Relaxed structures from a DFT study of interstitial H in Al7BN8 (Cm)

They can include metastable forms and reference structures, such as a clean host or a free molecule. Learned potentials proposed many of the starting structures, and made any amorphous part.

A periodic cell (Al42B6HN48, atomic moments summing to 0.6 μB), relaxed in r2SCAN:
97
Lattice="9.7657 0 0.0055 4.8829 -9.1373 0.0027 -0.0177 0 -10.5579" pbc="T T T"
Al 9.874 -9.136 -10.548
N 7.996 -3.057 -10.537
Al 7.376 -4.628 -9.777
Al 7.372 -7.66 -9.675
N 5.492 -7.638 -9.655
N 10.36 -7.585 -9.652
Al 12.245 -7.575 -9.65
Al 2.525 -4.593 -9.687
N 10.436 -4.598 -9.716
N 5.5 -4.543 -9.652
Al 2.462 -1.496 -9.672
N 10.343 -1.498 -9.654
Al 7.348 -1.556 -9.639
N 5.47 -1.543 -9.638
N 8.1 -4.935 -8.097
Al 4.949 -7.6 -7.878
Al 9.809 -7.622 -7.879
Al 9.934 -4.657 -7.946
Al 4.968 -4.551 -7.863
Al 4.897 -1.472 -7.869
Al 9.806 -1.542 -7.871
N 7.893 -7.858 -7.819
N 12.806 -7.454 -7.804
N 3.044 -4.676 -7.826
N 7.885 -1.56 -7.782
N 2.99 -1.424 -7.824
H 7.732 -3.974 -7.544
N 10.4 -9.115 -7.001
Al 12.238 -9.066 -6.977
Al 7.379 -6.242 -7.023
N 5.546 -6.081 -7.013
N 10.627 -6.125 -7.018
B 12.23 -6.106 -7.003
Al 2.455 -3.058 -7.003
N 10.358 -3.094 -7.039
N 5.643 -2.965 -6.989
N 0.789 -0.012 -7.033
B 2.429 -0.038 -7.039
B 7.207 -2.707 -6.837
N 12.748 -6.079 -5.403
N 7.824 -2.96 -5.359
N 2.957 -0.003 -5.418
Al 4.99 -9.126 -5.271
Al 9.736 -9.123 -5.287
N 12.878 -9.108 -5.253
Al 4.876 -6.076 -5.295
N 8.002 -6.072 -5.298
Al 9.884 -6.082 -5.282
N 3.088 -3.038 -5.273
Al 9.729 -3.035 -5.303
Al 4.957 -3.011 -5.242
N 5.489 -7.576 -4.381
Al 7.368 -7.575 -4.397
N 10.369 -7.625 -4.377
Al 12.249 -7.621 -4.365
N 5.479 -4.57 -4.384
Al 7.357 -4.572 -4.398
Al 2.474 -4.53 -4.381
N 10.356 -4.531 -4.384
Al 2.468 -1.546 -4.384
N 5.47 -1.469 -4.352
N 10.356 -1.541 -4.379
Al 7.35 -1.436 -4.325
Al 4.949 -7.623 -2.602
Al 9.835 -7.6 -2.601
N 7.918 -7.499 -2.569
N 7.918 -4.683 -2.558
Al 9.831 -4.575 -2.603
Al 4.957 -4.55 -2.599
Al 4.939 -1.525 -2.58
Al 9.834 -1.502 -2.595
N 12.801 -7.731 -2.527
N 3.037 -4.435 -2.541
N 3.026 -1.649 -2.543
N 7.917 -1.368 -2.501
N 5.698 -6.09 -1.766
B 7.339 -6.12 -1.77
N 10.581 -3.037 -1.759
N 5.539 -9.13 -1.73
Al 7.378 -9.136 -1.731
N 10.581 -9.128 -1.742
B 12.217 -9.132 -1.717
N 10.427 -6.089 -1.746
Al 12.266 -6.084 -1.719
B 2.452 -3.039 -1.746
N 5.542 -3.038 -1.727
Al 7.383 -3.038 -1.723
N 7.867 -6.141 -0.235
N 2.994 -3.035 -0.151
N 12.738 -9.136 -0.115
Al 14.637 -9.131 -0.01
Al 5.019 -6.097 -0.002
Al 9.77 -6.094 -0.031
N 12.917 -6.099 0.002
Al 9.9 -3.052 0.001
Al 4.889 -3.039 -0.011
N 3.132 -0.013 -0.008
